Relaxed structures from a DFT study of one Ir atom on free-standing monolayer 1H-WS2 with one W vacancy

They can include metastable forms and reference structures, such as a clean host or a free molecule. Learned potentials proposed many of the starting structures, and made any amorphous part.

A slab (IrS54W26, net moment 3 μB), relaxed in r2SCAN+rVV10:
81
Lattice="14.2655 8.2362 0 -14.2655 8.2362 0 0 0 17" pbc="T T F"
S -1.8 15.387 6.712
S -3.105 1.825 6.941
S 9.439 7.29 6.9
S -4.793 10.034 6.95
S -1.598 10.042 6.938
S 7.936 10.066 6.945
S -3.247 12.726 6.885
S -6.387 12.78 6.943
S 0.021 12.782 6.911
S -7.93 4.578 6.969
S -4.747 4.567 6.956
S -1.565 4.594 6.999
S 1.597 4.604 7.013
S 4.737 4.563 6.991
S -9.549 7.329 6.999
S -6.363 7.308 6.97
S -3.181 7.314 6.961
S 0.004 7.324 6.973
S 3.174 7.326 6.976
S 6.322 7.31 6.957
S -7.962 10.054 6.987
S 1.597 10.057 6.954
S 4.762 10.067 6.96
S 3.184 12.813 6.965
S 3.139 1.833 7.055
S 0.035 1.875 7.083
S 1.472 15.567 7.113
W 11.098 8.161 8.386
W -1.636 13.665 8.377
W -6.336 5.475 8.528
W -3.18 5.495 8.532
W 6.333 5.485 8.531
W -7.937 8.225 8.549
W -4.771 8.223 8.525
W -1.594 8.237 8.523
W 1.588 8.247 8.534
W 4.762 8.243 8.529
W 7.918 8.227 8.502
W -6.357 10.965 8.527
W -3.198 10.95 8.498
W -0.012 10.967 8.495
W 3.177 10.98 8.526
W 6.352 10.975 8.52
W 9.537 10.962 8.504
W -4.782 13.699 8.47
W 1.59 13.661 8.539
W 4.754 13.724 8.547
W 4.751 2.749 8.576
W -1.543 2.78 8.574
W 1.585 2.839 8.636
W 0.01 5.527 8.565
W 3.183 5.519 8.563
W -11.099 8.211 8.606
Ir 0.296 0.336 8.805
S -1.493 15.564 9.853
S 9.54 7.301 10.017
S 11.12 9.979 10.034
S -3.177 12.809 10.022
S -0.06 12.807 10.031
S -4.748 4.544 10.085
S -1.605 4.623 10.114
S 4.77 4.592 10.123
S -9.49 7.302 10.134
S -6.339 7.301 10.098
S -3.182 7.326 10.09
S 6.355 7.323 10.087
S -0.007 7.362 10.108
S 3.183 7.359 10.108
S -7.917 10.057 10.114
S -4.765 10.056 10.084
S -1.6 10.07 10.07
S 1.574 10.082 10.082
S 4.768 10.07 10.089
S 7.951 10.053 10.07
S -6.334 12.807 10.077
S 3.178 12.786 10.112
S 6.351 12.795 10.093
S 3.189 1.843 10.163
S 1.607 4.678 10.163
S 1.629 15.491 10.185
S 0 2.058 10.288

A slab (IrS54W26, net moment 1 μB), relaxed in r2SCAN+rVV10:
81
Lattice="14.2655 8.2362 0 -14.2655 8.2362 0 0 0 17" pbc="T T F"
S -7.924 4.574 6.53
S -4.75 4.569 6.526
S -1.581 4.586 6.543
S 1.579 4.586 6.543
S 4.748 4.569 6.526
S 7.921 4.574 6.53
S -9.505 7.311 6.543
S -6.338 7.315 6.518
S -3.168 7.326 6.518
S -0.001 7.324 6.53
S 3.166 7.326 6.519
S 6.336 7.315 6.518
S 9.503 7.311 6.543
S -7.935 10.063 6.526
S -4.763 10.066 6.518
S -1.584 10.075 6.526
S 1.582 10.075 6.526
S 4.761 10.066 6.518
S 7.933 10.063 6.526
S -3.183 12.811 6.543
S 3.181 12.811 6.543
S -3.144 1.814 6.56
S 3.142 1.815 6.56
S -0.001 12.843 6.56
S -0.001 1.785 6.703
S -12.72 7.343 6.703
S 12.718 7.343 6.704
W -4.754 2.744 8.099
W 4.752 2.744 8.099
W -1.6 2.786 8.123
W 1.598 2.786 8.123
W -9.496 5.482 8.108
W -6.334 5.488 8.087
W -3.177 5.507 8.093
W -0.001 5.508 8.108
W 3.174 5.507 8.093
W 6.332 5.488 8.087
W 9.494 5.482 8.108
W -11.054 8.227 8.123
W -7.909 8.232 8.093
W -4.756 8.236 8.081
W -1.587 8.243 8.087
W 1.585 8.243 8.087
W 4.754 8.236 8.081
W 7.907 8.232 8.093
W 11.052 8.228 8.123
W -6.347 10.977 8.087
W -3.183 10.968 8.093
W -0.001 10.984 8.099
W 3.181 10.968 8.093
W 6.345 10.977 8.087
W -1.615 13.694 8.124
W 1.612 13.694 8.123
S -3.183 1.837 9.674
S 3.181 1.837 9.674
S -7.908 4.565 9.658
S -4.757 4.581 9.655
S -1.605 4.629 9.678
S 1.603 4.629 9.678
S 4.755 4.581 9.655
S 7.906 4.565 9.658
S -9.456 7.311 9.678
S -6.327 7.316 9.652
S -3.175 7.335 9.652
S -0.001 7.342 9.658
S 3.172 7.335 9.652
S 6.325 7.316 9.652
S 9.453 7.31 9.678
S -7.921 10.064 9.655
S -4.767 10.056 9.652
S -1.591 10.063 9.655
S 1.589 10.063 9.655
S 4.765 10.056 9.652
S 7.919 10.064 9.655
S -3.208 12.768 9.678
S -0.001 12.798 9.674
S 3.206 12.769 9.678
S -0.001 2.067 9.833
S -12.476 7.202 9.833
S 12.474 7.202 9.834
Ir -0.001 0 10.482

A slab (IrS54W26, net moment 3 μB), relaxed in r2SCAN+rVV10:
81
Lattice="14.2655 8.2362 0 -14.2655 8.2362 0 0 0 17" pbc="T T F"
S -0.008 2.061 6.712
S -3.197 1.847 6.837
S -1.614 4.682 6.838
S -1.637 15.493 6.814
S 4.742 4.547 6.917
S -4.777 4.596 6.878
S 1.598 4.626 6.887
S -6.361 7.326 6.915
S 3.175 7.329 6.911
S 6.332 7.304 6.904
S 9.483 7.305 6.867
S -3.189 7.362 6.893
S 0.001 7.365 6.894
S -7.957 10.056 6.931
S -4.775 10.073 6.912
S -1.581 10.085 6.919
S 1.593 10.073 6.931
S 4.758 10.059 6.917
S 7.91 10.06 6.887
S -6.358 12.798 6.908
S -3.185 12.789 6.889
S 6.327 12.81 6.924
S -9.546 7.304 6.984
S -11.126 9.981 6.967
S 0.053 12.81 6.97
S 3.171 12.812 6.979
S 1.486 15.567 7.147
Ir -0.304 0.339 8.195
W -4.758 2.752 8.425
W -1.592 2.843 8.365
W 1.535 2.783 8.426
W -3.19 5.522 8.439
W -0.017 5.531 8.436
W 11.092 8.214 8.394
W 4.721 2.729 8.497
W -6.34 5.488 8.47
W 3.173 5.498 8.47
W 6.329 5.478 8.473
W 9.505 5.491 8.454
W -7.925 8.23 8.499
W -4.769 8.246 8.472
W 1.587 8.24 8.479
W 4.764 8.227 8.476
W 7.929 8.228 8.452
W -1.594 8.25 8.467
W -6.359 10.979 8.481
W -3.183 10.983 8.476
W 0.006 10.971 8.506
W 3.191 10.953 8.504
W 6.35 10.968 8.475
W -1.597 13.664 8.461
W 4.775 13.702 8.531
W -11.105 8.164 8.616
W 1.629 13.669 8.624
S -3.145 1.836 9.946
S -0.042 1.878 9.917
S -1.479 15.57 9.887
S -4.744 4.566 10.01
S -1.603 4.607 9.988
S 1.558 4.596 10.002
S 4.74 4.57 10.045
S 7.924 4.581 10.032
S -6.329 7.313 10.045
S -3.181 7.329 10.025
S -0.011 7.327 10.028
S 3.173 7.317 10.04
S 6.356 7.311 10.031
S 9.543 7.332 10.002
S -4.769 10.07 10.042
S -1.604 10.06 10.047
S 7.955 10.057 10.014
S -3.191 12.817 10.036
S 3.098 1.828 10.06
S -9.446 7.293 10.101
S 1.591 10.045 10.063
S 4.786 10.037 10.052
S -7.943 10.069 10.056
S 3.239 12.729 10.116
S -0.028 12.786 10.09
S 6.38 12.784 10.058
S 1.793 15.391 10.288

A slab (IrS54W26, net moment 3 μB), relaxed in r2SCAN+rVV10:
81
Lattice="14.2655 8.2362 0 -14.2655 8.2362 0 0 0 17" pbc="T T F"
S -1.6 15.475 6.848
S -3.123 1.821 6.912
S 3.138 1.836 6.941
S 0.018 1.969 6.912
S -4.759 4.571 6.903
S -1.587 4.622 6.922
S 1.6 4.632 6.923
S 4.757 4.575 6.913
S -9.561 7.323 6.912
S -6.371 7.315 6.907
S -3.193 7.324 6.904
S 0.001 7.336 6.908
S 3.191 7.333 6.91
S 6.356 7.319 6.905
S 9.52 7.307 6.885
S -1.607 10.038 6.898
S 1.603 10.046 6.905
S -7.953 10.063 6.912
S -4.781 10.053 6.897
S 4.769 10.067 6.902
S 7.944 10.067 6.902
S 0.004 12.723 6.874
S -6.347 12.802 6.901
S -3.19 12.772 6.866
S 3.166 12.802 6.889
S 6.327 12.813 6.909
S 1.451 15.546 6.995
W 11.127 8.192 8.431
W -1.567 13.611 8.426
W -4.733 2.74 8.464
W -1.553 2.806 8.491
W 1.575 2.838 8.512
W 4.743 2.752 8.484
W -6.35 5.484 8.468
W -3.193 5.506 8.472
W 0.005 5.534 8.486
W 3.193 5.517 8.483
W 6.347 5.489 8.47
W -11.134 8.216 8.487
W -7.958 8.231 8.472
W -4.782 8.234 8.467
W -1.601 8.229 8.469
W 1.597 8.235 8.474
W 4.777 8.244 8.471
W 7.95 8.232 8.461
W -0.007 10.937 8.461
W -6.353 10.972 8.467
W -3.196 10.967 8.459
W 3.185 10.981 8.469
W 6.349 10.978 8.467
W 1.546 13.609 8.467
W -4.745 13.714 8.45
W 4.731 13.726 8.472
Ir 0.135 0.373 8.57
S -1.462 15.551 9.886
S 3.159 1.832 10.05
S -4.762 4.566 10.033
S -1.603 4.634 10.044
S 4.77 4.583 10.046
S -9.543 7.316 10.041
S -6.366 7.315 10.031
S -3.196 7.33 10.034
S 3.195 7.345 10.042
S 6.367 7.323 10.03
S 9.549 7.309 10.012
S -0.004 7.351 10.044
S -1.609 10.049 10.027
S 11.126 10.031 10.013
S -7.937 10.061 10.036
S -4.773 10.06 10.032
S 1.597 10.055 10.031
S 4.771 10.069 10.035
S 7.947 10.062 10.025
S -0.021 12.734 10.031
S -6.33 12.808 10.024
S -3.17 12.796 10.023
S 6.33 12.809 10.028
S 1.508 15.536 10.002
S 1.606 4.659 10.065
S 3.162 12.799 10.052
S 0.001 2.04 10.152

A slab (IrS54W26, net moment 3 μB), relaxed in r2SCAN+rVV10:
81
Lattice="14.2655 8.2362 0 -14.2655 8.2362 0 0 0 17" pbc="T T F"
S -12.427 7.22 6.712
S 3.183 1.863 6.91
S -7.877 4.55 6.943
S -9.399 7.297 6.885
S -6.296 7.304 6.95
S -7.899 10.066 6.938
S 1.578 10.076 6.945
S 3.23 12.766 6.9
S -0.03 12.87 6.941
S -4.728 4.55 6.987
S -1.575 4.537 6.999
S 1.574 4.587 6.964
S 4.755 4.59 6.954
S 7.918 4.577 6.973
S -3.15 7.307 6.97
S -0.002 7.315 6.969
S 3.164 7.326 6.96
S 6.331 7.321 6.976
S 9.478 7.316 7.013
S -4.746 10.06 6.961
S -1.585 10.077 6.956
S 4.771 10.056 6.956
S 7.943 10.057 6.991
S -3.198 12.819 6.998
S 0.046 1.726 7.113
S 12.621 7.328 7.082
S 11.106 10.037 7.054
W -11.018 8.222 8.376
W 1.646 13.767 8.386
W 1.638 2.782 8.539
W -9.475 5.482 8.47
W -6.32 5.484 8.527
W -3.157 5.486 8.549
W 0.001 5.49 8.546
W 3.166 5.497 8.526
W 6.327 5.487 8.534
W -7.886 8.227 8.498
W -4.738 8.228 8.525
W -1.576 8.247 8.528
W 1.582 8.249 8.52
W 4.743 8.238 8.529
W -9.494 10.977 8.495
W -6.338 10.973 8.522
W -3.171 10.97 8.531
W 0.001 11.014 8.503
W 3.179 10.98 8.502
W 6.346 10.977 8.531
W -1.564 2.754 8.606
W 9.471 5.481 8.564
W 7.892 8.233 8.562
W 11.011 8.188 8.635
W 9.507 10.975 8.576
W -1.639 13.746 8.574
Ir 13.824 8.323 8.804
S -12.734 7.397 9.853
S -9.506 7.316 10.021
S -11.064 10.016 10.03
S 3.17 12.847 10.017
S 0.061 12.876 10.034
S -7.927 4.583 10.077
S -4.753 4.587 10.114
S -1.581 4.601 10.133
S 1.601 4.595 10.112
S 4.745 4.558 10.082
S -6.329 7.317 10.084
S -3.155 7.331 10.098
S 0.007 7.338 10.093
S 3.158 7.33 10.089
S 6.298 7.312 10.108
S -7.923 10.051 10.07
S -4.756 10.053 10.09
S -1.563 10.088 10.085
S 1.581 10.094 10.07
S 4.743 10.077 10.086
S 7.901 10.071 10.123
S -6.374 12.784 10.107
S -3.203 12.771 10.114
S 0.034 1.9 10.185
S 9.408 7.288 10.162
S 11.072 10.076 10.163
S 12.48 7.207 10.288
